Relaxed structures from a DFT study of the reaction SiH2Cl2* → SiH2Cl* + Cl* on Si-terminated C54-TiSi2(111) precovered with 8.8 Br per nm²

They can include metastable forms and reference structures, such as a clean host or a free molecule. Learned potentials proposed many of the starting structures, and made any amorphous part.

A slab (Br12Si48Ti24), relaxed in rev-vdW-DF2 with the first 30 atoms held:
84
Lattice="11.8869 0 0 -3.2621 11.4608 0 0 0 25" pbc="T T F"
Si 0.07 2.651 6
Si 6.014 2.651 6
Si 2.945 6.471 6
Si 8.889 6.471 6
Si -0.123 10.292 6
Si 5.82 10.292 6
Si 3.042 1.896 6.934
Si 8.986 1.896 6.934
Si -0.026 5.716 6.934
Si 5.917 5.716 6.934
Si 2.849 9.536 6.934
Si 8.792 9.536 6.934
Ti 5.072 0.384 7.256
Ti 11.016 0.384 7.256
Ti 2.004 4.204 7.256
Ti 7.947 4.204 7.256
Ti -1.065 8.024 7.256
Ti 4.879 8.024 7.256
Ti -0.968 3.448 8.19
Ti 4.975 3.448 8.19
Ti 1.907 7.269 8.19
Ti 7.85 7.269 8.19
Ti -1.162 11.089 8.19
Ti 4.782 11.089 8.19
Si 1.062 1.936 8.512
Si 7.005 1.936 8.512
Si 3.937 5.757 8.512
Si 9.88 5.757 8.512
Si 0.868 9.577 8.512
Si 6.812 9.577 8.512
Si 3.98 1.203 9.389
Si 9.94 1.213 9.421
Si 0.914 5.026 9.418
Si 3.731 8.899 9.433
Si 6.924 5.103 9.463
Si -2.199 8.849 9.456
Si 2.852 3.464 9.589
Si -0.229 7.296 9.656
Si 5.745 7.336 9.735
Si 8.664 11.125 9.703
Si 2.707 11.183 9.723
Si 8.889 3.467 9.75
Si -0.06 2.618 10.541
Si 6.187 2.89 10.572
Si 2.901 6.574 10.57
Si -0.171 10.334 10.565
Si 5.785 10.309 10.578
Si 8.82 6.494 10.683
Ti 2.031 1.168 11.021
Ti -1.075 4.912 11.018
Ti 4.84 5.038 11.038
Ti 8.02 1.137 11.108
Ti 1.803 8.795 11.24
Ti 7.812 8.834 11.238
Si 4.113 2.697 11.698
Ti 1.939 4.088 11.826
Si 0.88 6.369 11.885
Ti 10.954 0.392 11.959
Ti 7.871 4.325 11.958
Ti -1.182 7.952 11.969
Si 3.764 10.407 12.011
Ti 4.81 0.273 12.055
Si 6.722 6.522 12.149
Ti 4.708 8.004 12.074
Si -2.067 10.434 12.152
Si 9.679 2.684 12.324
Si -0.008 2.895 12.882
Si 6.637 1.75 13.048
Si 3.263 5.672 13.226
Si 0.093 9.876 13.163
Si 5.843 10.474 13.172
Br 2.845 1.893 13.647
Br 8.767 8.139 13.713
Br 2.659 8.046 13.755
Si 8.989 5.581 13.86
Br 6.32 3.715 14.201
Br -0.573 6.213 14.295
Br 5.805 7.242 14.417
Br -3.097 11.448 14.355
Br 5.745 0.31 14.673
Br 3.208 5.087 15.45
Br 0.009 9.595 15.471
Br 5.661 10.603 15.476
Br 8.604 5.391 16.101
